Computed properties of BaCdH2O2F2 (Pm)

BaCdH2O2F2 was built from CaHOF (Pmn21; itself a constructed crystal) by replacing 50% of the Ca by Cd in an ordered pattern, then replacing Ca by Ba.

The geometry is from r2SCAN (our DFT code, 500 eV cutoff) under symmetry constraints. Single-point runs followed with the hybrid HSE06 (VASP). Values from PBEsol (our DFT code) follow a separate relaxation.

Computing times, on virtual CPUs of a shared AMD EPYC server
Method | k-points | One run
r2SCAN (our DFT code) | 8×5×6 | 92 s on 1 CPU
PBEsol (our DFT code) | 8×5×6 | 51 s on 1 CPU
r2SCAN+D3(BJ)-ATM (our DFT code) | 8×5×6 | 37 s on 1 CPU
mTASK (VASP) | 8×5×6 | not given
LC-ωPBE (VASP) | 4×3×3 | not given
HSE06 (VASP) | 4×3×3 | not given
HSE06+BSE (VASP) | 8×5×6 | not given
One run is the wall time to compute the 8-atom cell from scratch, at fixed geometry with those k-points, plus any analysis of its bands, orbitals and charges, which differs between methods. The time of a method with +BSE in its name includes its semilocal bands and screening, but not the run whose gap it borrows.

A machine-learned potential finds that this structure, once disturbed, distorts and gains at least 7 meV per atom.

Property | r2SCAN | HSE06 | PBEsol
Band gap (eV) | 3.78 | 4.94 | 3.17
Formation energy (eV/atom) | −2.171 | n/a | −2.038
Volume per atom (Å³) | 14.25 | n/a | 13.97
Mean static permittivity | 10.4 | n/a | n/a
Harmonic-mean electron mass (m_e) | 0.475 | n/a | 0.465
Long-wavelength refractive index | 1.62 | n/a | 1.69

In r2SCAN the gap is nearly direct; the valence edge is mainly O p. LC-ωPBE typically makes a semiconductor's gap 4.5 eV too wide. The hybrid LC-ωPBE in the program VASP disagrees on the band gap, giving 10.48 eV. Excitons were added by the Bethe-Salpeter equation (HSE06+BSE, in VASP), on r2SCAN bands moved rigidly to the gap of HSE06. In tests, such excitons' binding energies lay 10 to 90% above those of published calculations. The ions are held still. In a polar crystal their screening weakens the real binding, at times severalfold if it is well under 1 eV. The equation's k-mesh and limited bands can put its refractive index 5% off, or 10% near the absorption edge. HSE06's gap is often 1 to 3 eV too narrow in a wide-gap crystal, and about 1 eV in a thin film, which puts the excitons too low by as much, and an index up to 15% too high. In HSE06+BSE, the lowest direct exciton's binding energy is 1.09 eV, the lowest bright exciton's energy is 3.87 eV and the mean refractive index at 589 nm is 1.70. The binding energy counts from the smallest direct gap, and that exciton is bright.

At 0 K, r2SCAN finds no imaginary vibration at the zone centre, though PBEsol finds it unstable against strain.

The crystal is monoclinic, Pm (No. 6), with a = 5.118 Å, b = 3.796 Å, c = 5.869 Å, β = 91.2°. Its sites are H 1a (0.052, 0, 0.210), 1b (0.572, 1/2, 0.767); O 1a (0.193, 0, 0.101), 1b (0.740, 1/2, 0.849); F 1a (0.805, 0, 0.414), 1b (0.243, 1/2, 0.635); Cd 1a (0.983, 0, 0.770); Ba 1b (0.505, 1/2, 0.254).